Relaxed structures from a DFT study of an O vacancy holding one H in amorphous In-Zn oxide (In:Zn = 1:1)

They can include metastable forms and reference structures, such as a clean host or a free molecule. Learned potentials proposed many of the starting structures, and made any amorphous part.

A periodic cell (HIn36O89Zn36, charge +1), relaxed in r2SCAN:
162
Lattice="12.8171 0 0 0 12.8171 0 0 0 12.8171" pbc="T T T"
O 6.677 0.47 0.099
O 12.762 1.123 0.051
In 1.865 2.156 0.127
O 1.246 5.949 0.139
Zn 6.853 7.26 0.056
O 11.162 6.114 0.173
O 12.679 8.896 0.269
O 3.952 2.454 0.576
O 4.504 10.331 0.59
In 8.014 2.1 0.704
O 9.792 3.291 0.697
O 7.365 9.02 0.815
Zn 11.378 10.132 0.862
O 0.998 11.339 0.919
In 5.476 4.367 0.971
Zn 12.748 7.07 0.995
In 6.353 11.34 1.021
O 6.937 5.799 1.218
O 2.718 7.93 1.196
Zn 9.527 12.229 1.18
Zn 2.502 4.906 1.348
In 3.082 11.832 1.263
Zn 1.306 9.386 1.51
In 9.912 5.093 1.636
O 1.219 3.492 1.68
O 11.263 11.875 1.897
In 0.219 0.187 2.115
O 6.368 2.744 2.152
O 8.136 11.283 2.162
In 4.126 8.843 2.302
O 4.962 12.472 2.277
In 4.514 1.751 2.443
O 2.322 0.657 2.465
O 4.057 4.75 2.521
O 10.47 9.361 2.524
O 9.195 6.966 2.586
In 8.353 9.093 2.614
O 2.631 10.251 2.737
O 8.728 1.367 2.797
O 0.198 7.81 2.795
Zn 7.452 5.984 3.067
O 11.409 5.059 3.22
O 5.77 9.619 3.244
O 8.56 4.367 3.28
O 12.232 1.645 3.478
In 0.242 3.716 3.481
In 11.097 7.549 3.532
Zn 7.536 2.748 3.709
Zn 8.185 12.547 3.674
In 11.229 10.913 3.782
Zn 10.333 1.569 3.897
Zn 5.161 11.412 3.933
Zn 1.629 7.411 3.971
O 0.303 11.778 4.095
O 3.578 7.668 4.219
O 3.994 2.109 4.356
In 4.096 5.573 4.366
O 6.195 6.415 4.439
Zn 2.838 0.584 4.451
O 1.81 5.472 4.465
Zn 1.944 10.741 4.477
O 9.981 12.393 4.612
Zn 5.997 8.364 4.697
O 8.03 8.964 4.718
In 9.851 4.879 4.856
O 6.789 12.027 4.852
O 3.649 11.635 5.081
Zn 0.042 0.663 5.164
O 11.25 9.424 5.222
O 10.505 6.758 5.33
O 10.156 2.858 5.423
O 1.439 9.033 5.389
O 6.924 2.117 5.499
O 0.349 3.312 5.529
Zn 5.06 2.643 5.811
Zn 7.425 10.478 5.824
O 1.743 0.631 5.981
O 4.802 4.586 6.144
O 8.226 4.845 6.235
In 9.571 8.415 6.256
In 1.336 4.933 6.448
In 3.156 8.361 6.437
Zn 6.892 0.303 6.472
O 5.299 8.159 6.498
In 6.662 6.18 6.555
In 10.215 12.111 6.699
O 11.78 0.623 6.819
In 8.398 2.892 6.837
In 12.677 9.379 6.783
Zn 4.238 11.868 6.943
In 11.729 2.783 7.002
O 9.004 10.448 6.984
O 8.672 0.643 7.272
O 4.506 1.105 7.278
O 2.623 6.463 7.305
O 8.039 7.59 7.376
O 6.338 11.233 7.452
O 3.624 10.111 7.628
In 2.325 1.57 7.661
O 12.434 4.842 7.741
O 11.16 8.205 7.708
O 2.405 3.697 7.928
Zn 5.495 9.452 7.998
O 11.714 10.975 8.003
O 10.063 3.04 8.244
In 4.11 4.975 8.165
O 1.242 8.769 8.235
O 0.352 2.013 8.526
O 5.982 5.915 8.509
O 7.231 2.525 8.672
Zn 7.967 10.926 8.657
In 11.756 6.596 8.848
Zn 5.381 1.845 8.862
O 2.089 12.655 8.938
In 12.662 12.727 8.927
Zn 10.834 9.584 9.189
In 9.106 1.396 9.291
Zn 1.938 7.142 9.261
In 2.214 10.303 9.315
In 8.114 7.494 9.401
In 0.73 3.803 9.537
O 6.137 8.688 9.633
O 4.882 3.578 9.688
O 9.902 6.067 9.709
O 8.936 9.541 9.694
Zn 10.117 4.172 9.888
O 0.542 5.907 10.041
O 3.484 6.083 10.007
Zn 5.267 6.944 10.024
O 8.364 12.358 9.968
O 11.034 0.592 10.142
In 7.026 3.872 10.334
O 3.871 10.904 10.35
O 5.179 0.769 10.47
O 11.527 8.226 10.452
O 0.446 11.056 10.48
Zn 3.401 12.764 10.51
H 7.282 5.58 10.658
O 9.012 2.86 10.812
O 2.144 8.496 10.819
O 11.814 3.735 10.941
Zn 3.603 4.193 11.009
Zn 6.78 12.61 11.027
O 1.958 3.213 11.128
Zn 0.284 9.076 11.205
Zn 9.989 12.184 11.189
In 5.005 9.635 11.404
Zn 10.324 7.026 11.508
O 8.394 7.51 11.533
O 6.724 10.799 11.726
In 8.416 9.59 11.796
Zn 12.687 5.181 11.897
O 5.116 7.618 11.925
Zn 0.759 12.191 12.002
In 10.959 2.166 12.1
In 2.983 7.024 12.139
Zn 5.231 1.693 12.184
O 2.599 0.212 12.262
O 6.531 3.203 12.272
O 10.004 10.733 12.419
O 9.511 0.721 12.63
O 3.875 5.145 12.65

A periodic cell (HIn36O89Zn36, charge +1), relaxed in HSE06:
162
Lattice="12.8171 0 0 0 12.8171 0 0 0 12.8171" pbc="T T T"
Zn 6.848 7.272 0.046
O 6.688 0.48 0.102
O 12.759 1.134 0.065
In 1.861 2.156 0.128
O 1.26 5.95 0.146
O 11.168 6.105 0.174
O 12.668 8.898 0.278
O 3.946 2.446 0.583
O 4.511 10.358 0.591
In 8.015 2.108 0.707
O 9.776 3.306 0.692
O 7.389 9.018 0.814
Zn 11.352 10.118 0.868
O 1.01 11.346 0.911
In 5.471 4.376 0.977
Zn 12.758 7.069 0.999
In 6.35 11.36 1.017
O 6.879 5.835 1.235
O 2.734 7.962 1.172
Zn 9.541 12.228 1.181
In 3.082 11.845 1.265
Zn 2.507 4.892 1.354
Zn 1.325 9.4 1.469
O 1.222 3.479 1.695
In 9.942 5.085 1.652
O 11.272 11.86 1.91
In 0.222 0.17 2.116
O 6.38 2.751 2.139
O 8.126 11.287 2.146
In 4.113 8.86 2.308
O 4.962 12.481 2.27
In 4.539 1.753 2.429
O 2.306 0.644 2.462
O 4.064 4.747 2.532
O 10.456 9.369 2.546
O 9.216 6.961 2.562
In 8.351 9.101 2.611
O 2.629 10.261 2.728
O 8.73 1.366 2.805
O 0.177 7.769 2.814
Zn 7.461 5.984 3.061
O 11.403 5.005 3.23
O 5.755 9.619 3.243
O 8.566 4.374 3.283
O 12.229 1.617 3.479
In 0.216 3.668 3.474
In 11.081 7.559 3.53
Zn 7.543 2.75 3.707
Zn 8.198 12.534 3.667
In 11.236 10.906 3.794
Zn 10.331 1.56 3.916
Zn 5.165 11.421 3.932
Zn 1.622 7.406 3.997
O 0.303 11.758 4.102
O 3.59 7.671 4.205
O 4.045 2.077 4.334
Zn 2.853 0.59 4.441
In 4.092 5.577 4.368
O 1.844 5.49 4.511
O 6.205 6.401 4.458
Zn 1.952 10.724 4.477
O 9.99 12.374 4.621
Zn 5.982 8.345 4.678
O 8.032 8.962 4.705
O 6.802 12.021 4.849
In 9.848 4.871 4.858
O 3.648 11.638 5.08
Zn 0.046 0.631 5.17
O 11.26 9.418 5.229
O 10.473 6.759 5.302
O 10.151 2.861 5.432
O 1.451 9.024 5.413
O 6.938 2.125 5.514
O 0.324 3.343 5.521
Zn 5.06 2.642 5.811
Zn 7.434 10.472 5.825
O 1.752 0.688 5.962
O 4.771 4.578 6.136
O 8.229 4.84 6.24
In 9.575 8.412 6.25
In 3.167 8.352 6.444
Zn 6.927 0.304 6.457
In 1.334 4.93 6.457
O 5.294 8.187 6.486
In 6.677 6.181 6.555
In 10.225 12.107 6.703
O 11.78 0.622 6.819
In 8.403 2.898 6.848
In 12.678 9.364 6.789
Zn 4.222 11.869 6.945
In 11.733 2.78 6.998
O 9.018 10.446 6.979
O 8.694 0.634 7.28
O 4.478 1.118 7.297
O 2.614 6.473 7.318
O 8.057 7.581 7.379
O 6.346 11.236 7.448
O 3.607 10.107 7.638
In 2.313 1.574 7.664
O 12.435 4.841 7.74
O 11.165 8.183 7.696
O 2.395 3.699 7.934
Zn 5.489 9.465 7.994
O 11.725 10.971 7.989
O 10.069 3.033 8.237
In 4.099 4.977 8.157
O 1.219 8.777 8.255
O 0.346 2.015 8.522
O 5.936 5.942 8.465
O 7.239 2.517 8.672
Zn 7.979 10.945 8.651
In 11.747 6.584 8.848
Zn 5.377 1.852 8.871
O 2.071 12.662 8.932
In 12.66 12.722 8.921
Zn 10.84 9.566 9.175
In 9.119 1.398 9.288
Zn 1.927 7.133 9.27
In 2.202 10.289 9.324
In 8.122 7.527 9.397
In 0.721 3.791 9.542
O 6.143 8.696 9.628
O 4.89 3.592 9.686
O 9.908 6.061 9.71
O 8.941 9.556 9.699
Zn 10.127 4.161 9.887
O 0.524 5.888 10.034
O 3.483 6.08 10.009
Zn 5.255 6.96 10.003
O 8.354 12.377 9.97
O 11.033 0.572 10.12
In 7.03 3.854 10.338
O 11.526 8.215 10.444
O 3.846 10.885 10.364
O 5.168 0.771 10.478
O 0.454 11.057 10.479
Zn 3.395 12.752 10.51
H 7.307 5.569 10.575
O 9.011 2.853 10.802
O 2.133 8.476 10.825
O 11.817 3.719 10.955
Zn 3.592 4.208 11.002
Zn 6.771 12.613 11.031
O 1.946 3.223 11.139
Zn 0.277 9.068 11.208
Zn 9.97 12.203 11.195
In 5.005 9.645 11.414
Zn 10.319 7.013 11.504
O 8.391 7.525 11.515
O 6.721 10.799 11.735
In 8.411 9.596 11.796
Zn 12.697 5.188 11.894
O 5.107 7.638 11.911
Zn 0.768 12.199 12.002
In 10.959 2.18 12.123
In 2.99 7.021 12.143
Zn 5.239 1.704 12.189
O 2.599 0.223 12.265
O 6.536 3.217 12.277
O 9.989 10.737 12.42
O 9.525 0.738 12.644
O 3.88 5.147 12.654

A periodic cell (In36O90Zn36), relaxed in r2SCAN:
162
Lattice="12.8171 0 0 0 12.8171 0 0 0 12.8171" pbc="T T T"
O 6.645 0.511 0.139
O 0.032 1.145 0.054
In 1.935 2.179 0.117
O 11.217 6.157 0.206
Zn 6.893 7.287 0.203
O 1.262 5.938 0.272
O 12.705 9.011 0.308
In 8.021 2.147 0.612
O 4.012 2.515 0.621
O 9.785 3.329 0.608
O 4.487 10.357 0.658
In 5.51 4.408 0.94
O 7.32 9.07 0.936
Zn 11.316 10.188 0.889
Zn 12.789 7.168 0.984
O 1.055 11.424 0.962
In 6.365 11.349 1.075
O 7.099 5.707 1.193
In 3.114 11.898 1.318
Zn 2.547 4.907 1.447
O 2.689 7.934 1.447
Zn 9.539 12.49 1.428
In 9.848 5.128 1.549
Zn 1.287 9.48 1.623
O 1.297 3.487 1.685
O 11.29 11.891 1.95
O 6.448 2.802 2.095
In 0.25 0.247 2.184
O 8.139 11.329 2.229
In 4.156 8.934 2.385
O 4.991 12.504 2.353
O 2.36 0.746 2.48
In 4.618 1.778 2.47
O 4.165 4.937 2.493
O 9.175 7.049 2.475
O 8.767 1.295 2.708
In 8.394 9.177 2.695
O 10.526 9.393 2.683
O 0.227 7.884 2.824
O 2.657 10.335 2.828
O 11.408 5.192 3.095
Zn 7.535 6 3.069
O 12.087 1.786 3.171
In 0.116 3.681 3.345
O 8.707 4.437 3.315
In 11.096 7.43 3.372
O 5.692 9.736 3.455
Zn 7.702 2.807 3.607
Zn 8.078 12.603 3.771
Zn 10.377 1.459 3.938
Zn 1.692 7.405 3.943
In 11.255 10.982 3.873
Zn 5.007 11.531 4.086
O 0.371 11.784 4.172
O 4.02 2.339 4.324
O 3.671 7.712 4.298
In 4.173 5.598 4.405
O 6.262 6.406 4.412
Zn 2.737 0.855 4.465
O 1.981 5.504 4.508
Zn 2.004 10.688 4.602
O 9.892 12.411 4.627
Zn 5.996 8.342 4.777
O 8.002 8.967 4.759
In 10.077 4.863 4.909
O 6.685 12.093 4.946
O 3.483 11.903 5.228
O 7.045 2.205 5.329
O 10.546 6.891 5.27
O 10.153 2.782 5.381
O 12.635 3.869 5.398
O 1.433 8.947 5.433
Zn 5.218 2.719 5.745
O 11.144 10.006 5.701
O 1.513 1.342 5.837
Zn 7.251 10.494 5.864
Zn 0.392 12.604 5.945
O 5.056 4.721 6.291
O 8.408 4.835 6.266
In 9.586 8.479 6.317
In 1.228 5.007 6.427
In 3.205 8.236 6.418
In 6.824 6.13 6.503
Zn 6.734 0.406 6.557
O 5.379 7.913 6.624
In 10.068 11.943 6.729
In 8.478 2.824 6.769
O 11.648 0.504 6.879
In 11.805 2.61 6.891
In 12.777 9.432 6.923
O 8.748 10.351 7.038
O 4.888 1.223 7.077
Zn 4.214 11.903 7.14
O 8.58 0.601 7.263
O 2.608 6.416 7.282
O 8.102 7.488 7.416
O 3.632 9.958 7.525
O 6.184 11.169 7.548
O 0.73 11.345 7.483
In 2.38 1.595 7.661
O 2.346 3.694 7.82
O 11.188 8.267 7.785
O 12.472 4.832 7.895
In 4.013 4.963 8.121
Zn 5.459 9.361 8.071
O 10.173 2.945 8.202
O 1.18 8.669 8.486
O 0.414 1.854 8.569
O 7.264 2.549 8.566
O 2.982 12.71 8.625
Zn 7.909 10.902 8.732
O 10.823 11.293 8.654
Zn 5.422 1.839 8.82
In 11.885 6.685 8.949
In 2.145 10.537 8.995
In 12.381 12.643 8.955
In 9.102 1.38 9.27
Zn 10.697 9.553 9.368
In 0.689 3.755 9.539
O 6.753 5.779 9.483
Zn 2.029 7.196 9.469
In 8.168 7.363 9.472
O 4.862 3.607 9.556
O 5.975 8.621 9.737
Zn 10.219 4.145 9.8
O 10.015 6.068 9.777
O 8.756 9.417 9.766
O 3.621 6.069 9.885
O 8.342 12.361 10.004
In 7.051 3.859 10.224
O 0.63 5.896 10.151
O 10.986 0.77 10.335
Zn 5.335 6.869 10.297
O 3.695 10.811 10.361
O 0.566 11.258 10.417
O 5.296 0.84 10.472
O 11.583 8.275 10.547
Zn 3.59 12.709 10.53
O 8.947 2.961 10.718
O 11.85 3.739 10.98
Zn 3.615 4.236 10.951
O 2.013 3.195 11.08
O 2.22 8.42 11.07
Zn 6.818 12.61 11.103
Zn 0.401 9.138 11.22
Zn 9.967 12.169 11.216
In 4.888 9.613 11.426
Zn 10.352 7.059 11.562
O 8.407 7.447 11.664
O 6.641 10.788 11.774
Zn 12.73 5.2 11.939
In 8.338 9.559 11.851
Zn 0.857 12.257 12.02
In 11.024 2.126 12.106
Zn 5.231 1.744 12.181
O 6.519 3.302 12.172
O 5.112 7.64 12.154
O 2.735 0.251 12.26
In 2.999 7.054 12.402
O 9.989 10.663 12.38
O 3.881 5.143 12.616
O 9.503 0.729 12.666

A periodic cell (HIn36O89Zn36, charge +1), relaxed in r2SCAN:
162
Lattice="12.8171 0 0 0 12.8171 0 0 0 12.8171" pbc="T T T"
O 6.633 0.553 0.039
O 12.74 1.146 0.032
O 1.262 6.014 0.113
Zn 6.862 7.309 0.097
In 1.876 2.161 0.179
O 11.198 6.117 0.221
O 12.685 8.92 0.316
O 4.505 10.467 0.449
O 3.975 2.56 0.576
In 7.975 2.132 0.721
O 9.758 3.314 0.675
O 7.349 9.091 0.796
Zn 11.392 10.186 0.863
O 0.996 11.35 0.905
In 5.426 4.387 1.047
Zn 12.787 7.101 1.01
In 6.354 11.464 0.965
In 3.055 11.917 1.175
Zn 9.52 12.305 1.211
Zn 2.476 4.959 1.344
O 6.825 5.879 1.292
O 2.723 7.929 1.278
O 1.129 3.609 1.637
In 9.884 5.085 1.631
Zn 1.299 9.436 1.589
O 11.263 11.923 1.873
In 4.235 9.012 1.983
In 0.229 0.234 2.085
O 2.277 0.889 2.068
O 8.107 11.353 2.142
O 6.295 2.743 2.176
O 4.915 12.477 2.289
O 9.193 6.978 2.449
In 4.365 1.743 2.463
O 3.979 4.786 2.588
In 8.37 9.165 2.573
O 10.527 9.388 2.567
O 2.719 10.314 2.722
O 8.704 1.409 2.775
O 0.228 7.848 2.824
Zn 7.456 6.085 3.095
O 11.392 5.104 3.223
O 5.77 9.598 3.158
O 8.53 4.442 3.339
In 11.069 7.477 3.388
O 12.236 1.67 3.464
In 0.224 3.719 3.471
Zn 7.51 2.783 3.691
Zn 8.136 12.599 3.698
In 11.253 10.993 3.764
Zn 10.331 1.565 3.892
Zn 5.154 11.379 3.914
O 0.366 11.827 3.998
Zn 1.635 7.492 4.051
O 4.051 2.062 4.415
In 4.005 5.574 4.44
O 1.76 5.541 4.523
O 6.156 6.471 4.486
Zn 1.994 10.819 4.467
Zn 5.605 8.334 4.633
O 8.206 8.925 4.598
O 9.952 12.468 4.554
O 3.581 7.678 4.695
In 9.899 4.93 4.881
O 6.764 12.012 4.871
Zn 0.15 0.683 5.125
Zn 3.473 0.523 5.306
O 10.525 6.879 5.274
O 3.757 11.431 5.284
O 10.192 2.896 5.388
O 1.279 9.147 5.384
O 6.957 2.115 5.486
O 0.333 3.309 5.521
O 11.066 9.954 5.526
Zn 7.37 10.345 5.667
Zn 5.135 2.756 5.835
O 1.762 0.597 6.066
O 4.827 4.647 6.175
In 9.51 8.482 6.249
O 5.777 9.362 6.226
O 8.324 4.818 6.308
Zn 6.937 0.288 6.53
In 1.193 4.956 6.478
In 6.726 6.036 6.494
In 2.792 8.361 6.624
In 10.212 11.995 6.627
O 11.802 0.559 6.758
In 8.468 2.818 6.794
In 12.57 9.523 6.863
In 11.72 2.707 6.982
O 8.787 10.477 7.007
Zn 4.743 11.025 6.971
O 8.787 0.665 7.243
O 4.326 1.546 7.223
O 2.383 6.466 7.433
O 7.99 7.528 7.397
O 12.308 4.859 7.742
O 11.076 8.25 7.729
In 2.261 1.606 7.756
O 6.225 11.866 7.842
O 3.756 9.598 7.943
O 2.285 3.773 7.984
O 5.413 6.604 8.02
Zn 5.617 8.62 7.964
O 10.088 3.029 8.245
In 3.974 5.059 8.154
O 1.162 8.86 8.235
O 11.598 11.038 8.151
O 0.287 2.031 8.561
O 7.236 2.564 8.619
Zn 7.824 11.021 8.651
Zn 5.373 1.918 8.773
In 11.721 6.633 8.842
O 2.008 12.648 8.985
In 12.612 12.749 8.962
In 9.117 1.406 9.276
Zn 10.792 9.634 9.276
Zn 1.89 7.149 9.364
In 8.252 7.558 9.437
In 2.205 10.312 9.403
In 0.691 3.823 9.574
O 4.921 3.752 9.621
O 9.889 6.078 9.747
O 8.893 9.613 9.705
O 6.272 8.565 9.753
Zn 10.15 4.176 9.851
O 8.371 12.413 9.995
O 0.484 5.925 10.056
O 3.512 6.131 10.084
O 11.027 0.661 10.22
H 6.901 5.712 10.236
Zn 5.368 6.81 10.17
In 7.035 3.835 10.343
Zn 3.416 0.018 10.443
O 5.154 0.925 10.436
O 3.878 10.975 10.351
O 11.494 8.24 10.479
O 0.411 11.037 10.525
O 8.96 2.932 10.775
O 2.093 8.521 10.837
Zn 6.712 12.677 10.925
O 11.791 3.757 10.97
Zn 3.606 4.234 11.026
O 1.957 3.26 11.161
Zn 9.947 12.219 11.216
Zn 0.232 9.121 11.251
In 5.073 9.679 11.282
Zn 10.346 7.032 11.578
O 8.429 7.516 11.594
O 6.742 10.879 11.685
In 8.409 9.626 11.8
Zn 12.691 5.181 11.937
O 5.087 7.723 12.025
Zn 0.746 12.241 11.985
In 10.964 2.162 12.105
O 2.583 0.252 12.163
Zn 5.209 1.786 12.175
In 2.993 7.077 12.164
O 6.537 3.318 12.289
O 10.007 10.752 12.429
O 9.469 0.768 12.64
O 3.881 5.2 12.68

A periodic cell (HIn36O89Zn36, charge +1), relaxed in HSE06:
162
Lattice="12.8171 0 0 0 12.8171 0 0 0 12.8171" pbc="T T T"
O 6.65 0.563 0.037
O 12.74 1.155 0.045
O 1.274 6.014 0.119
Zn 6.869 7.314 0.092
In 1.874 2.158 0.191
O 11.198 6.112 0.215
O 12.678 8.925 0.32
O 4.521 10.495 0.441
O 3.97 2.557 0.588
In 7.978 2.146 0.72
O 9.749 3.328 0.666
O 7.376 9.087 0.795
Zn 11.366 10.173 0.866
O 1.01 11.358 0.903
Zn 12.792 7.103 1.006
In 6.358 11.49 0.953
In 5.421 4.394 1.055
O 2.736 7.965 1.249
In 3.057 11.93 1.174
Zn 9.535 12.309 1.208
O 6.789 5.898 1.301
Zn 2.482 4.954 1.357
In 9.903 5.079 1.639
Zn 1.314 9.446 1.556
O 1.143 3.599 1.666
O 11.271 11.912 1.882
In 4.238 9.043 1.955
In 0.233 0.221 2.086
O 2.273 0.883 2.064
O 8.101 11.357 2.12
O 6.296 2.748 2.163
O 4.92 12.482 2.276
O 9.208 6.967 2.434
In 4.376 1.737 2.456
O 3.991 4.823 2.602
In 8.376 9.174 2.568
O 10.522 9.39 2.577
O 2.727 10.325 2.706
O 8.705 1.409 2.774
O 0.204 7.813 2.834
Zn 7.451 6.083 3.091
O 11.382 5.068 3.228
O 5.75 9.581 3.159
O 8.53 4.447 3.335
In 11.052 7.478 3.387
O 12.234 1.65 3.462
In 0.195 3.685 3.468
Zn 7.51 2.783 3.685
Zn 8.149 12.586 3.687
In 11.257 10.987 3.769
Zn 10.328 1.559 3.906
Zn 5.166 11.38 3.906
O 0.366 11.813 3.997
Zn 1.604 7.482 4.084
O 4.089 2.04 4.4
In 4 5.585 4.458
O 6.161 6.481 4.505
Zn 2.005 10.802 4.458
O 1.778 5.555 4.573
Zn 5.553 8.334 4.642
O 8.247 8.945 4.583
O 9.962 12.454 4.557
O 3.572 7.674 4.734
In 9.886 4.923 4.877
O 6.78 12.001 4.863
Zn 0.149 0.658 5.128
Zn 3.47 0.535 5.322
O 10.502 6.869 5.253
O 3.763 11.443 5.272
O 10.183 2.901 5.393
O 1.276 9.143 5.396
O 6.964 2.124 5.493
O 0.306 3.334 5.516
O 11.082 9.945 5.522
Zn 7.381 10.331 5.668
Zn 5.132 2.759 5.837
O 1.762 0.643 6.066
O 4.809 4.651 6.176
In 9.521 8.482 6.24
O 5.798 9.348 6.235
O 8.312 4.81 6.297
Zn 6.956 0.285 6.516
In 1.192 4.946 6.495
In 6.739 6.046 6.494
In 2.762 8.345 6.643
In 10.216 12.001 6.627
O 11.797 0.563 6.757
In 8.464 2.823 6.801
In 12.567 9.526 6.865
In 11.715 2.707 6.976
O 8.811 10.479 7.002
Zn 4.751 11.002 6.953
O 8.799 0.669 7.248
O 4.308 1.569 7.238
O 8.022 7.516 7.396
O 2.377 6.46 7.457
O 12.306 4.864 7.742
O 11.091 8.236 7.713
In 2.251 1.614 7.764
O 6.232 11.859 7.819
O 3.747 9.585 7.929
O 2.278 3.777 7.999
O 5.43 6.582 8.02
Zn 5.584 8.599 7.969
O 11.609 11.043 8.143
O 10.088 3.028 8.234
In 3.976 5.055 8.155
O 1.158 8.875 8.227
O 0.278 2.039 8.554
O 7.235 2.567 8.621
Zn 7.838 11.04 8.637
Zn 5.366 1.927 8.786
In 11.708 6.623 8.838
O 1.99 12.664 8.987
In 12.609 12.754 8.955
In 9.122 1.417 9.271
Zn 10.79 9.62 9.256
Zn 1.883 7.121 9.379
In 8.252 7.575 9.429
In 2.197 10.288 9.412
In 0.681 3.811 9.581
O 4.92 3.762 9.627
O 9.884 6.078 9.739
O 8.894 9.619 9.706
O 6.269 8.557 9.752
Zn 10.154 4.17 9.851
O 0.463 5.906 10.05
O 8.366 12.436 9.989
O 3.518 6.124 10.088
O 11.03 0.658 10.209
H 6.928 5.697 10.24
Zn 5.367 6.808 10.176
In 7.03 3.83 10.344
O 5.142 0.923 10.444
O 3.86 10.947 10.354
Zn 3.412 12.815 10.445
O 11.494 8.231 10.464
O 0.428 11.032 10.525
O 8.948 2.935 10.759
O 2.082 8.496 10.834
Zn 6.711 12.684 10.925
O 11.789 3.744 10.979
Zn 3.588 4.241 11.03
O 1.937 3.268 11.179
Zn 9.93 12.241 11.218
Zn 0.225 9.115 11.251
In 5.085 9.684 11.28
Zn 10.34 7.023 11.566
O 8.428 7.532 11.575
O 6.745 10.879 11.687
In 8.409 9.631 11.796
Zn 12.696 5.187 11.935
O 5.08 7.742 12.023
Zn 0.761 12.244 11.986
In 10.971 2.167 12.119
O 2.59 0.259 12.169
Zn 5.218 1.794 12.184
In 2.999 7.073 12.169
O 6.537 3.325 12.291
O 9.996 10.759 12.421
O 9.482 0.787 12.649
O 3.886 5.202 12.686

A periodic cell (HIn36O89Zn36, net moment 1 μB), relaxed in r2SCAN:
162
Lattice="12.8171 0 0 0 12.8171 0 0 0 12.8171" pbc="T T T"
O 12.739 1.18 0.02
O 6.604 0.459 0.101
In 1.909 2.175 0.16
O 1.263 6.046 0.166
Zn 6.819 7.355 0.159
O 11.217 6.119 0.255
O 12.687 8.919 0.324
O 9.477 3.529 0.531
O 4.451 10.379 0.543
O 4.022 2.549 0.584
O 7.372 9.107 0.84
Zn 11.397 10.187 0.849
In 7.92 1.951 0.914
O 1.002 11.367 0.893
In 5.416 4.336 1.042
In 6.315 11.339 1.043
Zn 12.769 7.113 1.088
O 6.955 5.762 1.158
In 3.067 11.896 1.192
Zn 2.482 4.974 1.327
O 2.703 7.939 1.332
Zn 9.541 12.235 1.252
O 1.161 3.6 1.642
Zn 1.304 9.453 1.567
In 9.966 5.145 1.724
O 11.301 11.912 1.907
In 0.247 0.236 2.085
O 2.282 0.89 2.061
O 8.103 11.379 2.216
O 6.282 2.708 2.259
In 4.136 8.967 2.271
O 4.901 12.465 2.334
In 4.352 1.718 2.492
O 3.999 4.795 2.543
O 10.505 9.426 2.532
O 9.218 7.023 2.565
In 8.398 9.205 2.613
O 2.638 10.34 2.782
O 8.74 1.397 2.875
O 0.182 7.856 2.888
Zn 7.493 6.04 3.016
O 5.812 9.707 3.141
O 8.563 4.421 3.341
O 11.419 5.046 3.275
O 12.27 1.656 3.486
In 0.272 3.718 3.482
In 11.066 7.656 3.611
Zn 7.506 2.806 3.75
In 11.321 10.942 3.796
Zn 8.152 12.584 3.811
Zn 10.383 1.515 3.958
Zn 5.207 11.445 4.003
Zn 1.624 7.507 4.083
O 0.394 11.806 4.068
O 4.013 2.124 4.429
In 4.029 5.595 4.382
O 6.205 6.477 4.383
O 3.629 7.707 4.377
O 1.79 5.54 4.514
Zn 6.115 8.403 4.578
Zn 2.018 10.786 4.576
O 10.017 12.376 4.6
O 8.112 8.994 4.67
In 9.906 4.876 4.903
O 6.76 12.132 4.998
Zn 0.186 0.67 5.141
Zn 3.483 0.574 5.336
O 11.242 9.46 5.264
O 3.759 11.498 5.314
O 10.178 2.852 5.412
O 10.435 6.795 5.361
O 6.943 2.158 5.476
O 0.256 3.396 5.533
O 1.473 9.064 5.509
Zn 5.12 2.733 5.888
Zn 7.304 10.522 5.909
O 1.779 0.726 6.086
O 4.834 4.646 6.123
O 5.644 9.399 6.155
O 8.292 4.841 6.334
In 9.449 8.423 6.307
In 6.636 5.994 6.426
In 1.128 5.031 6.477
In 3.289 8.247 6.463
In 10.264 12.008 6.681
Zn 6.888 0.44 6.813
O 11.861 0.564 6.784
In 8.449 2.822 6.785
In 12.648 9.344 6.846
In 11.74 2.697 7.012
O 8.906 10.411 7.02
Zn 4.649 11.059 7.055
O 8.875 0.588 7.228
O 4.37 1.535 7.303
O 2.278 6.578 7.359
O 5.007 6.956 7.392
O 7.806 7.564 7.436
O 11.023 8.213 7.745
In 2.303 1.671 7.8
O 12.279 4.881 7.829
O 6.335 11.641 7.778
O 2.243 3.847 7.928
Zn 5.908 8.668 7.893
O 3.52 9.724 7.865
O 11.654 10.976 8.04
In 3.902 5.218 8.082
O 10.065 2.986 8.208
O 7.197 2.124 8.355
O 0.298 2.059 8.604
O 0.871 8.825 8.561
Zn 7.886 10.925 8.726
Zn 5.388 2.21 8.924
In 11.783 6.705 8.932
In 12.622 12.744 8.942
O 2.002 12.682 8.985
Zn 10.804 9.613 9.233
In 9.012 1.37 9.252
Zn 1.912 7.288 9.35
In 2.15 10.347 9.377
O 4.784 3.934 9.466
In 8.17 7.412 9.507
In 0.738 3.879 9.573
Zn 10.274 4.167 9.699
O 6.184 8.632 9.742
O 8.895 9.51 9.712
O 9.916 6.067 9.784
H 6.767 5.975 9.858
O 3.532 6.297 10.025
O 0.557 5.98 10.104
O 8.346 12.361 10.056
O 11.004 0.612 10.195
Zn 5.386 6.837 10.253
O 3.846 11.011 10.332
Zn 3.416 0.055 10.432
O 5.151 0.955 10.442
O 11.465 8.274 10.543
O 0.362 11.094 10.525
O 9.212 2.843 10.766
O 2.152 8.614 10.948
O 11.843 3.796 10.973
Zn 3.649 4.315 10.959
Zn 6.655 12.632 10.956
O 2 3.311 11.168
Zn 0.253 9.139 11.241
In 4.961 9.686 11.314
Zn 9.928 12.237 11.261
Zn 10.357 7.062 11.627
O 8.426 7.507 11.661
O 6.679 10.833 11.719
In 8.194 4.411 11.782
In 8.376 9.623 11.789
Zn 12.733 5.21 11.948
In 10.97 2.134 11.983
Zn 0.755 12.273 11.979
O 5.101 7.729 12.057
O 2.592 0.264 12.169
Zn 5.265 1.794 12.16
In 2.991 7.121 12.209
O 6.625 3.241 12.406
O 9.955 10.766 12.474
O 3.9 5.219 12.649
O 9.515 0.795 12.756
